Relaxed point defects in MgB2C2 (Cmce)

Each is one defect in a periodic cell, named by the atoms that it adds and removes. Nearby atoms may have rearranged, and its site needn't be the most stable one. Unless it was free, the lattice is the bulk crystal's, which may come from another functional.

Mg in place of one C atom (B48C47Mg25, charge +4), loosely relaxed in r2SCAN+rVV10:
120
Lattice="-5.4386 -4.7126 7.3846 -5.4386 4.7126 -7.3846 0 -9.4252 -7.3846" pbc="T T T"
C -5.427 -5.449 -13.052
B -5.427 -3.865 -13.105
Mg -5.44 -2.654 -11.137
Mg -5.399 -6.769 -10.967
C -4.103 -1.639 -9.429
B -5.455 -0.815 -9.381
C -5.459 0.764 -9.399
B -4.049 -3.216 -9.277
C -6.815 -1.636 -9.285
B -6.836 -7.92 -9.218
B -4.044 -7.918 -9.195
B -8.169 -5.606 -9.157
B -2.722 -5.602 -9.243
B -6.817 -3.219 -9.193
C -5.437 -3.965 -9.061
C -6.793 -6.364 -9.015
C -4.086 -6.357 -9.029
B -5.433 -5.545 -9.025
Mg -5.208 -2.092 -7.488
Mg -9.199 -9.394 -7.403
Mg -1.654 -9.386 -7.367
Mg -3.727 -4.761 -7.374
Mg -5.402 -7.404 -7.299
Mg -6.963 -4.904 -7.343
Mg -5.405 2.124 -7.337
C -6.782 -3.084 -5.774
C -9.511 -7.767 -5.743
C -1.336 -7.757 -5.697
C -5.419 -5.462 -5.654
B -5.398 -3.896 -5.718
C -4.076 -3.058 -5.679
B -9.476 -6.217 -5.552
B -6.742 -1.572 -5.62
C -8.153 -10.104 -5.547
C -2.712 -10.078 -5.501
B -8.148 -8.524 -5.538
B -2.705 -8.497 -5.493
B -4.026 -6.202 -5.45
B -1.374 -6.196 -5.533
C -8.134 -5.418 -5.489
C -2.701 -5.383 -5.493
B -8.136 -3.892 -5.533
B -2.705 -3.815 -5.496
B -4.035 -1.499 -5.538
C -2.714 -0.676 -5.515
B -4.043 3.228 -5.502
B -6.821 3.277 -5.466
C -5.441 -10.156 -5.388
B -6.807 -6.228 -5.446
C -5.477 -0.738 -5.422
B -5.419 0.84 -5.365
C -4.089 1.645 -5.354
B -5.426 -8.579 -5.308
C -6.777 -7.776 -5.308
C -4.071 -7.76 -5.275
C -6.754 1.666 -5.321
Mg -7.102 -9.417 -3.694
Mg -9.267 -4.736 -3.674
Mg -5.421 -2.648 -3.724
Mg -7.114 0.014 -3.723
Mg -3.763 -9.395 -3.636
Mg -5.431 -6.785 -3.581
Mg -1.642 -4.698 -3.648
Mg -3.755 0.021 -3.647
C -6.805 -1.637 -2.096
B -5.45 -0.811 -2.078
C -6.797 -11.06 -2.046
C -4.091 -11.047 -2.035
B -5.449 -10.237 -2.031
C -5.46 -8.655 -2.002
C -4.099 -1.627 -2.042
C -5.442 0.766 -2.043
B -6.835 -12.623 -1.86
B -4.049 -12.618 -1.89
C -8.168 -8.732 -1.862
B -8.174 -5.586 -1.862
C -8.177 -4.011 -1.873
B -6.854 -3.195 -1.895
B -4.064 -3.18 -1.857
B -8.172 -0.879 -1.888
C -8.168 0.7 -1.893
B -6.859 -7.909 -1.845
B -4.095 -7.919 -1.758
B -2.743 -5.552 -1.784
C -2.739 -3.995 -1.804
B -9.498 -3.194 -1.837
B -1.404 -3.19 -1.779
B -2.726 -0.879 -1.81
C -2.721 0.697 -1.818
C -2.74 -8.721 -1.675
C -6.814 -6.34 -1.65
C -9.536 -1.63 -1.666
C -4.12 -6.336 -1.553
B -5.474 -5.514 -1.604
C -5.46 -3.935 -1.644
C -1.361 -1.632 -1.601
Mg -5.433 -11.499 -0.068
Mg -5.509 -1.994 -0.106
Mg -2.743 -7.125 -0.007
Mg -7.16 -4.655 -0.016
Mg -3.875 -4.552 0.032
Mg -5.693 -7.373 0.057
B -5.459 -3.859 1.715
C -6.789 -3.061 1.689
C -4.119 -3.027 1.665
B -4.099 -6.268 1.832
C -5.386 -5.43 1.785
B -6.831 -1.483 1.819
B -4.05 -1.425 1.816
C -4.049 -7.78 1.929
B -6.821 -6.194 1.923
B -8.159 -3.812 1.868
B -2.716 -3.357 1.852
C -5.416 -10.162 2.041
B -5.434 -8.592 2.024
C -6.77 -7.758 2.053
Mg -5.473 -2.593 3.673
Mg -5.461 -6.758 3.826
C -5.44 -3.941 5.718
B -5.448 -5.517 5.756

Mg in place of one C atom (B48C47Mg25, charge -2), loosely relaxed in r2SCAN+rVV10:
120
Lattice="-5.4386 -4.7126 7.3846 -5.4386 4.7126 -7.3846 0 -9.4252 -7.3846" pbc="T T T"
C -5.402 -5.446 -13.013
B -5.508 -3.885 -12.973
Mg -5.422 -2.592 -11.133
Mg -5.411 -6.795 -10.982
C -6.787 -1.612 -9.402
C -4.08 -1.621 -9.39
B -5.434 -0.797 -9.408
C -5.438 0.773 -9.371
B -6.819 -3.167 -9.263
B -6.804 -7.914 -9.187
B -4.043 -7.9 -9.209
B -2.717 -5.567 -9.249
B -8.148 -5.539 -9.237
B -4.045 -3.177 -9.239
C -4.078 -6.335 -9.057
C -6.787 -6.336 -8.977
B -5.421 -5.515 -9.007
C -5.432 -3.937 -9.049
Mg -8.285 -7.091 -7.36
Mg -3.79 -4.672 -7.365
Mg -6.965 -4.599 -7.398
Mg -5.421 -2.064 -7.449
Mg -5.274 -7.381 -7.286
Mg -5.437 2.056 -7.301
B -7.996 -8.714 -5.802
C -1.371 -7.766 -5.722
B -9.616 -6.187 -5.708
B -5.45 -3.91 -5.691
C -6.821 -3.099 -5.716
C -4.107 -3.087 -5.687
B -2.731 -8.549 -5.556
C -8.197 -5.477 -5.642
C -5.457 -5.47 -5.623
B -8.188 -3.876 -5.58
B -6.849 -1.542 -5.562
B -4.061 -1.527 -5.563
C -2.731 -0.72 -5.551
C -8.166 -10.197 -5.488
C -2.714 -10.129 -5.542
B -6.828 -6.248 -5.55
B -4.068 -6.223 -5.465
B -1.45 -6.219 -5.531
C -2.761 -5.402 -5.497
B -2.751 -3.838 -5.498
C -8.17 -0.715 -5.524
B -6.828 3.209 -5.486
B -4.047 3.164 -5.454
C -5.435 -10.204 -5.41
C -6.795 -7.809 -5.438
C -5.455 -0.78 -5.382
B -5.442 -8.615 -5.319
C -4.084 -7.792 -5.347
B -5.447 0.798 -5.339
C -6.79 1.638 -5.341
C -4.095 1.598 -5.346
Mg -5.439 -2.645 -3.769
Mg -7.121 -9.381 -3.728
Mg -3.816 -9.404 -3.703
Mg -9.244 -4.767 -3.727
Mg -1.648 -4.708 -3.672
Mg -7.074 -0.006 -3.691
Mg -3.806 -0.005 -3.691
Mg -5.461 -6.812 -3.615
C -6.793 -11.046 -2.06
C -4.073 -11.044 -1.998
B -5.433 -10.232 -2.034
C -5.432 -8.656 -1.98
C -6.794 -1.622 -2.029
C -4.084 -1.627 -2.03
B -5.436 -0.813 -2.025
C -5.43 0.764 -1.967
B -6.831 -12.624 -1.921
B -4.073 -12.621 -1.883
C -2.709 -8.695 -1.862
C -8.152 -4.004 -1.872
B -6.829 -3.19 -1.883
B -4.048 -3.184 -1.862
B -2.715 -0.865 -1.856
C -2.716 0.709 -1.865
C -8.154 -8.707 -1.834
B -6.823 -7.903 -1.8
B -4.044 -7.892 -1.811
B -8.154 -5.573 -1.848
B -2.717 -5.568 -1.832
C -2.719 -3.997 -1.818
B -9.483 -3.187 -1.828
B -1.392 -3.184 -1.8
B -8.158 -0.868 -1.83
C -8.154 0.717 -1.811
C -6.788 -6.338 -1.651
C -4.082 -6.332 -1.661
B -5.433 -5.523 -1.656
C -5.439 -3.942 -1.68
C -9.517 -1.636 -1.665
C -1.357 -1.626 -1.672
Mg -5.654 -11.433 -0.06
Mg -5.447 -2.088 -0.071
Mg -7.081 -4.718 -0.001
Mg -3.802 -4.713 0.013
Mg -9.344 -0.134 0.032
Mg -1.623 0.001 -0.003
Mg -5.431 -7.353 0.089
C -5.445 -5.494 1.706
B -5.438 -3.916 1.67
C -6.794 -3.109 1.671
C -4.084 -3.094 1.663
B -8.168 -3.863 1.842
B -6.816 -1.559 1.84
B -4.047 -1.522 1.797
B -4.057 -6.251 1.89
B -6.84 -6.241 1.882
B -2.721 -3.847 1.857
C -5.513 -10.196 1.988
B -5.474 -8.613 2.046
C -6.816 -7.799 2.044
C -4.103 -7.82 2.022
Mg -5.426 -2.621 3.606
Mg -5.443 -6.792 3.788
C -5.446 -3.956 5.627
B -5.447 -5.525 5.721

Mg in place of one C atom (B48C47Mg25, charge +3, atomic moments summing to 0.4 μB), loosely relaxed in r2SCAN+rVV10:
120
Lattice="-5.4386 -4.7126 7.3846 -5.4386 4.7126 -7.3846 0 -9.4252 -7.3846" pbc="T T T"
B -5.426 -3.887 -13.181
C -5.429 -5.471 -13.142
Mg -5.431 -2.666 -11.183
Mg -5.479 -6.737 -11.033
C -6.789 -1.648 -9.452
C -4.083 -1.652 -9.434
B -5.437 -0.837 -9.446
C -5.437 0.744 -9.414
B -4.052 -7.905 -9.267
B -2.712 -5.591 -9.252
B -6.823 -3.209 -9.279
B -4.042 -3.214 -9.279
B -6.833 -7.916 -9.202
B -8.149 -5.593 -9.24
C -6.786 -6.357 -9.053
C -4.077 -6.359 -9.065
B -5.431 -5.545 -9.052
C -5.432 -3.964 -9.081
Mg -5.405 -2.093 -7.501
Mg -7.056 -4.725 -7.412
Mg -3.785 -4.728 -7.413
Mg -5.418 -7.35 -7.331
Mg -5.44 2.097 -7.349
C -9.506 -7.786 -5.787
C -1.34 -7.783 -5.81
C -5.416 -5.467 -5.704
B -5.412 -3.89 -5.738
C -6.764 -3.072 -5.727
C -4.06 -3.064 -5.737
C -2.712 -10.119 -5.615
B -8.138 -8.54 -5.569
B -2.711 -8.533 -5.61
B -9.463 -6.23 -5.616
B -1.376 -6.225 -5.623
C -8.137 -5.41 -5.558
C -2.693 -5.4 -5.571
B -8.113 -3.849 -5.558
B -2.701 -3.833 -5.578
B -6.79 -1.516 -5.597
B -4.042 -1.522 -5.554
B -6.826 3.212 -5.577
C -8.144 -10.128 -5.545
B -6.806 -6.221 -5.514
B -4.027 -6.214 -5.518
C -8.132 -0.672 -5.547
B -4.041 3.209 -5.529
C -5.424 -10.187 -5.425
B -5.422 -8.599 -5.371
C -6.772 -7.787 -5.356
C -4.067 -7.78 -5.371
C -5.426 -0.756 -5.413
C -2.693 -0.688 -5.418
B -5.451 0.83 -5.401
C -6.79 1.645 -5.407
C -4.103 1.644 -5.37
Mg -7.094 -9.381 -3.694
Mg -3.713 -9.358 -3.715
Mg -9.16 -4.813 -3.682
Mg -1.656 -4.769 -3.707
Mg -5.466 -2.69 -3.744
Mg -7.105 0.017 -3.677
Mg -4.061 0.005 -3.694
Mg -5.421 -6.789 -3.613
C -4.072 -11.057 -2.057
C -6.775 -11.039 -2.058
B -5.423 -10.222 -2.051
C -5.429 -8.654 -2.02
C -6.805 -1.652 -2.028
C -4.11 -1.646 -2.049
B -5.464 -0.835 -2.033
C -2.71 0.701 -1.997
C -5.447 0.757 -2.031
B -6.818 -12.582 -1.944
B -4.031 -12.629 -1.925
C -8.156 -8.733 -1.858
C -2.718 -4.021 -1.867
B -4.049 -3.211 -1.881
B -1.398 -3.213 -1.864
B -2.752 -0.892 -1.913
C -8.159 0.69 -1.854
C -2.707 -8.731 -1.85
B -6.83 -7.921 -1.812
B -4.033 -7.918 -1.813
B -8.157 -5.616 -1.808
B -2.715 -5.604 -1.848
C -8.158 -4.038 -1.803
B -9.475 -3.231 -1.794
B -6.837 -3.218 -1.846
C -1.363 -1.632 -1.764
B -8.164 -0.892 -1.847
C -5.441 -3.959 -1.662
C -9.524 -1.655 -1.657
C -6.79 -6.364 -1.617
C -4.081 -6.357 -1.633
B -5.438 -5.544 -1.622
Mg -5.419 -11.484 -0.111
Mg -5.44 -2.082 -0.101
Mg -1.652 0.017 -0.069
Mg -5.445 -7.383 0.032
Mg -7.087 -4.737 0.03
Mg -3.803 -4.714 -0.027
Mg -9.205 -0.009 -0.012
C -4.083 -3.102 1.648
B -5.436 -3.841 1.692
B -2.701 -3.814 1.818
C -6.792 -3.116 1.785
B -6.823 -1.502 1.845
B -4.033 -1.495 1.756
B -3.772 -6.371 1.923
B -8.195 -3.82 1.902
C -5.417 -10.2 1.956
B -5.418 -8.649 1.989
C -6.731 -7.804 1.979
C -4.082 -7.815 2.006
B -6.903 -6.301 2.004
Mg -5.252 -2.425 3.593
Mg -6.756 -4.719 3.71
Mg -5.276 -7.01 3.79
C -5.44 -3.96 5.556
B -5.425 -5.548 5.655

Mg in place of one C atom (B48C47Mg25, charge -1, atomic moments summing to 0.4 μB), loosely relaxed in r2SCAN+rVV10:
120
Lattice="-5.4386 -4.7126 7.3846 -5.4386 4.7126 -7.3846 0 -9.4252 -7.3846" pbc="T T T"
C -5.401 -5.444 -13.011
B -5.504 -3.882 -12.974
Mg -5.423 -2.598 -11.133
Mg -5.414 -6.797 -10.983
C -6.789 -1.619 -9.407
C -4.083 -1.627 -9.402
B -5.436 -0.804 -9.411
C -5.44 0.768 -9.381
B -6.822 -3.173 -9.266
B -6.805 -7.917 -9.177
B -4.041 -7.908 -9.216
B -2.718 -5.575 -9.249
B -8.151 -5.545 -9.235
B -4.043 -3.185 -9.244
C -4.079 -6.34 -9.053
C -6.789 -6.338 -8.975
B -5.422 -5.519 -9.007
C -5.433 -3.939 -9.041
Mg -1.632 -9.42 -7.388
Mg -8.276 -7.105 -7.357
Mg -3.773 -4.677 -7.367
Mg -6.979 -4.586 -7.404
Mg -5.424 -2.054 -7.447
Mg -5.264 -7.369 -7.295
Mg -5.439 2.048 -7.301
B -8.011 -8.707 -5.777
C -1.368 -7.76 -5.729
B -9.612 -6.192 -5.712
C -8.192 -5.473 -5.65
B -5.447 -3.9 -5.693
C -6.817 -3.097 -5.716
C -4.101 -3.082 -5.694
B -2.727 -8.542 -5.555
C -5.454 -5.465 -5.637
B -8.188 -3.868 -5.581
B -6.847 -1.535 -5.555
B -4.06 -1.522 -5.56
C -8.17 -10.192 -5.479
C -2.713 -10.121 -5.541
B -6.825 -6.239 -5.543
B -4.065 -6.216 -5.469
B -1.447 -6.213 -5.528
C -2.757 -5.398 -5.495
B -2.744 -3.832 -5.5
C -8.165 -0.708 -5.519
C -2.731 -0.716 -5.547
B -6.828 3.215 -5.48
C -5.436 -10.196 -5.403
C -6.798 -7.802 -5.448
C -4.082 -7.784 -5.351
C -5.453 -0.774 -5.373
B -4.048 3.166 -5.447
B -5.437 -8.61 -5.345
B -5.444 0.806 -5.338
C -6.79 1.642 -5.326
C -4.092 1.601 -5.345
Mg -5.442 -2.639 -3.762
Mg -7.125 -9.384 -3.724
Mg -3.806 -9.405 -3.705
Mg -9.24 -4.773 -3.732
Mg -1.652 -4.703 -3.669
Mg -7.086 0.003 -3.68
Mg -3.795 -0.013 -3.694
Mg -5.445 -6.799 -3.612
C -6.795 -11.052 -2.064
C -4.075 -11.048 -2.004
B -5.436 -10.237 -2.046
C -5.434 -8.659 -2.004
C -6.797 -1.626 -2.028
C -4.089 -1.632 -2.031
B -5.437 -0.818 -2.023
C -5.433 0.761 -1.974
B -6.833 -12.628 -1.92
B -4.076 -12.628 -1.881
C -2.71 -8.7 -1.864
B -8.156 -5.58 -1.851
C -8.156 -4.009 -1.872
B -6.833 -3.194 -1.882
B -4.05 -3.193 -1.862
B -2.72 -0.873 -1.851
C -2.718 0.702 -1.865
C -8.154 -8.713 -1.838
B -6.825 -7.906 -1.811
B -4.046 -7.897 -1.82
B -2.72 -5.576 -1.831
C -2.721 -4.004 -1.818
B -9.484 -3.196 -1.831
B -1.395 -3.191 -1.8
B -8.16 -0.874 -1.819
C -8.158 0.715 -1.787
C -6.79 -6.342 -1.654
C -4.084 -6.337 -1.657
B -5.436 -5.527 -1.654
C -5.443 -3.945 -1.678
C -9.522 -1.639 -1.658
C -1.362 -1.633 -1.664
Mg -5.655 -11.43 -0.067
Mg -5.45 -2.087 -0.068
Mg -7.087 -4.716 -0.002
Mg -3.795 -4.715 0.018
Mg -9.336 -0.148 0.043
Mg -5.433 -7.351 0.084
C -5.442 -5.49 1.703
B -5.438 -3.911 1.669
C -6.793 -3.102 1.666
C -4.085 -3.085 1.668
B -8.165 -3.858 1.842
B -6.819 -1.551 1.842
B -4.045 -1.515 1.802
B -6.839 -6.234 1.882
B -4.052 -6.244 1.891
B -2.723 -3.838 1.863
C -5.505 -10.197 1.993
B -5.469 -8.612 2.039
C -6.81 -7.794 2.045
C -4.101 -7.813 2.021
Mg -5.432 -2.625 3.606
Mg -5.444 -6.797 3.782
C -5.45 -3.96 5.633
B -5.449 -5.532 5.718

Mg in place of one B atom (B47C48Mg25, charge -1), relaxed in r2SCAN+rVV10:
120
Lattice="-5.4386 -4.7126 7.3846 -5.4386 4.7126 -7.3846 0 -9.4252 -7.3846" pbc="T T T"
B -5.415 -3.942 -13.188
C -5.435 -5.495 -12.993
Mg -5.356 -2.566 -11.254
Mg -5.43 -6.802 -10.996
C -6.832 -1.663 -9.4
B -5.485 -0.85 -9.378
B -2.757 -5.617 -9.299
B -6.853 -3.215 -9.268
B -4.086 -3.226 -9.281
C -4.124 -1.659 -9.347
C -5.479 0.729 -9.304
B -6.869 -7.941 -9.198
B -4.091 -7.946 -9.2
B -8.196 -5.611 -9.151
C -4.119 -6.377 -9.077
B -5.472 -5.56 -9.055
C -5.469 -3.984 -9.117
C -6.829 -6.378 -8.997
Mg -5.384 -2.054 -7.458
Mg -3.762 -4.727 -7.427
Mg -6.97 -4.619 -7.351
Mg -5.476 -7.303 -7.309
Mg -5.471 2.08 -7.28
C -9.532 -7.923 -6.095
Mg -9.269 -5.94 -6.035
C -1.332 -7.782 -5.777
C -5.345 -5.429 -5.825
B -5.348 -3.841 -5.784
C -6.7 -3.002 -5.797
C -4.019 -3.033 -5.758
B -8.155 -8.532 -5.663
B -3.999 -6.198 -5.571
C -2.686 -5.384 -5.619
B -2.67 -3.805 -5.587
B -6.775 -1.457 -5.615
B -4.003 -1.481 -5.566
C -8.127 -0.681 -5.571
C -8.139 -10.123 -5.542
C -2.705 -10.11 -5.49
B -2.692 -8.516 -5.499
B -1.366 -6.178 -5.545
C -2.682 -0.669 -5.512
B -4.029 3.206 -5.469
C -5.421 -10.161 -5.403
B -5.419 -8.574 -5.365
C -6.767 -7.749 -5.403
B -6.705 -6.142 -5.423
C -5.394 -0.728 -5.37
B -6.821 3.204 -5.446
C -4.057 -7.757 -5.305
B -8.004 -3.743 -5.343
C -9.465 -3.056 -5.264
B -5.407 0.844 -5.326
C -6.776 1.64 -5.335
C -4.055 1.649 -5.311
C -7.793 -5.218 -4.979
Mg -5.463 -2.645 -3.79
Mg -7.112 -9.382 -3.739
Mg -3.781 -9.427 -3.66
Mg -1.691 -4.714 -3.682
Mg -7.08 0.001 -3.717
Mg -3.807 -0.015 -3.697
Mg -5.41 -6.804 -3.591
Mg -9.315 -4.777 -3.624
C -6.838 -11.096 -2.105
C -6.833 -1.67 -2.089
B -5.48 -0.853 -2.055
B -6.879 -12.673 -1.968
C -4.12 -11.086 -2.011
B -5.477 -10.278 -2.03
C -5.471 -8.697 -1.967
C -4.126 -1.668 -2.047
C -5.479 0.728 -1.997
B -4.084 -12.664 -1.936
C -8.191 -8.749 -1.895
B -6.872 -3.232 -1.885
B -4.09 -3.235 -1.894
B -8.198 -0.908 -1.918
C -8.196 0.67 -1.911
C -2.765 0.664 -1.862
C -2.751 -8.747 -1.769
B -6.861 -7.936 -1.799
B -4.085 -7.942 -1.761
B -8.199 -5.615 -1.782
B -2.752 -5.62 -1.838
C -8.199 -4.037 -1.779
C -2.759 -4.038 -1.848
B -9.526 -3.235 -1.76
B -1.426 -3.23 -1.778
B -2.763 -0.911 -1.849
C -5.478 -3.983 -1.699
C -9.562 -1.661 -1.664
C -6.83 -6.378 -1.607
C -4.122 -6.374 -1.639
B -5.479 -5.565 -1.636
C -1.398 -1.664 -1.63
Mg -5.611 -11.766 -0.199
Mg -5.437 -2.088 -0.084
Mg -9.198 -0.111 -0.055
Mg -7.088 -4.699 0.017
Mg -3.805 -4.723 0.001
Mg -1.743 -0.048 0.011
Mg -5.47 -7.346 0.124
B -5.41 -3.872 1.648
C -4.061 -3.055 1.633
C -5.404 -5.449 1.687
C -6.767 -3.059 1.651
B -2.698 -3.825 1.824
B -6.81 -1.492 1.8
B -4.032 -1.489 1.809
B -6.798 -6.19 1.88
B -4.014 -6.218 1.877
B -8.128 -3.814 1.875
C -6.761 -7.744 2.015
B -5.432 -8.588 2.146
C -5.542 -10.128 2.364
Mg -5.458 -2.608 3.585
Mg -5.415 -6.795 3.777
C -5.484 -3.996 5.574
B -5.484 -5.56 5.709

B in place of one C atom (B49C47Mg24, charge -1), loosely relaxed in r2SCAN+rVV10:
120
Lattice="-5.4386 -4.7126 7.3846 -5.4386 4.7126 -7.3846 0 -9.4252 -7.3846" pbc="T T T"
C -5.435 -5.458 -13.061
B -5.435 -3.879 -13.11
Mg -5.44 -2.616 -11.154
Mg -5.441 -6.802 -10.991
C -6.797 -1.648 -9.427
C -4.091 -1.646 -9.423
B -5.444 -0.828 -9.41
C -5.444 0.751 -9.353
B -6.837 -3.213 -9.272
B -4.049 -3.211 -9.268
B -6.837 -7.926 -9.184
B -4.051 -7.924 -9.191
B -8.164 -5.605 -9.228
B -2.722 -5.605 -9.232
C -5.444 -3.962 -9.083
C -6.797 -6.361 -9.029
C -4.091 -6.358 -9.034
B -5.444 -5.541 -9.038
Mg -5.438 -2.084 -7.456
Mg -9.229 -9.426 -7.376
Mg -1.651 -9.423 -7.378
Mg -7.092 -4.706 -7.383
Mg -3.787 -4.708 -7.382
Mg -5.441 -7.332 -7.303
Mg -5.441 2.086 -7.291
C -9.524 -7.774 -5.741
C -1.346 -7.775 -5.734
C -5.436 -5.471 -5.713
B -5.435 -3.887 -5.735
C -6.782 -3.069 -5.731
C -4.089 -3.068 -5.733
B -9.483 -6.213 -5.578
B -1.389 -6.213 -5.573
B -6.814 -1.496 -5.56
B -4.056 -1.496 -5.567
C -8.165 -10.093 -5.52
C -2.706 -10.094 -5.523
B -8.158 -8.524 -5.534
B -2.713 -8.524 -5.53
B -6.828 -6.217 -5.511
B -4.044 -6.217 -5.508
C -8.151 -5.41 -5.542
C -2.72 -5.41 -5.543
B -8.144 -3.837 -5.522
B -2.727 -3.838 -5.527
C -8.125 -0.687 -5.531
C -2.744 -0.687 -5.536
B -6.826 3.221 -5.488
B -4.046 3.221 -5.483
C -5.436 -10.166 -5.388
C -5.434 -0.75 -5.366
B -5.435 -8.595 -5.349
C -6.785 -7.777 -5.344
C -4.085 -7.775 -5.339
B -5.437 0.834 -5.332
C -6.786 1.655 -5.333
C -4.086 1.656 -5.33
Mg -5.44 -2.63 -3.775
Mg -7.079 -9.424 -3.69
Mg -3.8 -9.429 -3.692
Mg -9.233 -4.705 -3.687
Mg -1.645 -4.7 -3.685
Mg -7.097 0.001 -3.692
Mg -3.781 -0.003 -3.695
Mg -5.44 -6.801 -3.627
C -6.796 -11.078 -2.05
C -4.093 -11.076 -2.046
B -5.444 -10.26 -2.046
C -5.444 -8.679 -2.01
C -6.797 -1.647 -2.044
C -4.091 -1.644 -2.041
B -5.444 -0.829 -2.042
C -5.444 0.753 -1.995
B -6.835 -12.64 -1.887
B -4.051 -12.639 -1.882
B -2.728 -5.603 -1.854
B -6.835 -3.216 -1.899
B -4.051 -3.215 -1.895
C -8.162 -8.741 -1.847
C -2.725 -8.741 -1.847
B -6.833 -7.924 -1.817
B -4.054 -7.923 -1.822
B -8.158 -5.602 -1.849
C -8.162 -4.027 -1.839
C -5.444 -3.964 -1.753
C -2.726 -4.027 -1.838
B -9.49 -3.214 -1.794
B -1.397 -3.214 -1.789
B -8.163 -0.893 -1.837
B -2.724 -0.892 -1.834
C -8.163 0.685 -1.839
C -2.725 0.686 -1.841
C -6.792 -6.362 -1.69
C -4.094 -6.36 -1.695
B -5.443 -5.542 -1.694
C -9.53 -1.648 -1.629
C -1.358 -1.649 -1.627
Mg -5.438 -11.509 -0.08
Mg -5.44 -2.068 -0.087
Mg -7.051 -4.737 0.022
Mg -3.823 -4.739 0.023
Mg -5.439 -7.304 0.111
B -5.437 -5.466 1.604
B -5.435 -3.813 1.572
C -6.803 -3.023 1.623
C -4.068 -3.02 1.624
B -8.161 -3.815 1.833
B -2.713 -3.816 1.832
B -6.84 -1.478 1.807
B -4.032 -1.476 1.804
B -6.879 -6.247 1.859
B -3.994 -6.245 1.858
C -5.435 -10.182 2.011
B -5.434 -8.599 2.06
C -6.808 -7.806 2.076
C -4.061 -7.801 2.078
Mg -5.439 -2.676 3.577
Mg -5.439 -6.734 3.713
B -5.444 -5.547 5.744
C -5.443 -3.963 5.696

B in place of one Mg atom (B49C48Mg23, charge +1), loosely relaxed in r2SCAN+rVV10:
120
Lattice="-5.4386 -4.7126 7.3846 -5.4386 4.7126 -7.3846 0 -9.4252 -7.3846" pbc="T T T"
C -5.458 -5.437 -13.061
B -5.437 -3.866 -13.145
Mg -5.464 -2.628 -11.169
Mg -5.422 -6.758 -11.019
C -6.813 -1.677 -9.442
C -4.107 -1.669 -9.447
B -5.461 -0.856 -9.437
C -5.467 0.721 -9.395
B -2.732 -5.622 -9.289
B -6.845 -3.239 -9.271
B -4.063 -3.23 -9.301
B -4.063 -7.941 -9.214
B -8.173 -5.634 -9.172
C -4.098 -6.376 -9.062
C -5.452 -3.982 -9.085
B -6.809 -7.939 -9.015
C -6.798 -6.387 -8.963
B -5.45 -5.557 -9.035
Mg -5.453 -2.079 -7.471
B -8.224 -9.423 -7.383
Mg -7.086 -4.697 -7.362
Mg -3.763 -4.688 -7.412
Mg -5.347 -7.274 -7.274
Mg -5.444 2.112 -7.329
C -8.156 -10.076 -6.023
C -1.36 -7.762 -5.751
C -4.093 -3.037 -5.753
B -8.188 -8.423 -5.67
C -9.548 -7.733 -5.704
C -5.45 -5.44 -5.684
B -5.444 -3.858 -5.737
C -6.795 -3.037 -5.729
B -4.093 3.256 -5.674
B -1.405 -6.19 -5.583
B -4.051 -1.471 -5.589
C -2.722 -0.653 -5.562
C -2.73 -10.093 -5.509
B -2.731 -8.517 -5.54
B -9.507 -6.18 -5.55
B -6.849 -6.183 -5.483
B -4.056 -6.181 -5.495
C -8.17 -5.372 -5.527
C -2.73 -5.374 -5.545
B -8.167 -3.793 -5.528
B -2.729 -3.794 -5.543
B -6.83 -1.472 -5.543
C -8.164 -0.667 -5.475
B -6.839 3.237 -5.457
C -5.463 -10.156 -5.437
B -5.449 -8.577 -5.378
C -6.807 -7.76 -5.362
C -5.435 -0.719 -5.355
C -4.076 1.706 -5.401
C -4.099 -7.76 -5.347
B -5.44 0.869 -5.329
C -6.796 1.671 -5.289
Mg -7.094 -9.411 -3.765
Mg -5.441 -2.633 -3.778
Mg -3.78 -9.428 -3.674
Mg -9.255 -4.716 -3.695
Mg -1.661 -4.711 -3.694
Mg -3.779 -0.004 -3.718
Mg -5.442 -6.796 -3.611
Mg -7.092 -0.013 -3.623
C -6.807 -11.097 -2.101
B -5.451 -10.295 -2.06
C -4.086 -11.128 -1.981
C -5.445 -8.706 -2.037
C -6.816 -1.666 -2.021
C -4.108 -1.666 -2.037
B -5.458 -0.849 -2.005
B -6.847 -12.663 -1.937
C -8.172 -8.758 -1.914
B -8.175 -5.634 -1.859
B -2.737 -5.633 -1.852
C -8.179 -4.055 -1.863
B -6.858 -3.244 -1.91
B -4.063 -3.246 -1.895
C -5.473 0.729 -1.945
C -2.74 0.666 -1.884
C -2.732 -8.774 -1.828
B -6.839 -7.954 -1.842
B -4.06 -7.955 -1.806
C -2.74 -4.052 -1.847
B -9.515 -3.245 -1.843
B -1.412 -3.238 -1.8
B -2.737 -0.909 -1.847
B -4.103 -12.68 -1.71
C -6.804 -6.39 -1.653
B -5.452 -5.568 -1.654
C -5.458 -3.987 -1.714
C -9.557 -1.691 -1.693
B -8.197 -1.003 -1.718
C -4.102 -6.389 -1.643
C -1.368 -1.665 -1.633
C -8.168 0.651 -1.359
Mg -5.448 -11.533 -0.059
Mg -5.346 -2.156 -0.115
Mg -7.088 -4.726 -0.029
Mg -3.758 -4.74 0.023
Mg -1.632 0.001 -0.004
Mg -5.454 -7.347 0.08
B -5.441 -3.868 1.647
C -6.788 -3.041 1.575
B -6.8 -1.488 1.631
C -5.442 -5.443 1.703
C -4.088 -3.05 1.669
B -8.165 -3.792 1.785
B -4.054 -1.485 1.819
B -6.837 -6.188 1.879
B -4.056 -6.195 1.916
B -2.723 -3.804 1.899
C -5.459 -10.148 2.012
B -5.452 -8.571 2.046
C -6.803 -7.751 2.044
C -4.096 -7.756 2.055
Mg -5.422 -2.667 3.63
Mg -5.463 -6.796 3.779
C -5.468 -3.988 5.667
B -5.447 -5.559 5.753
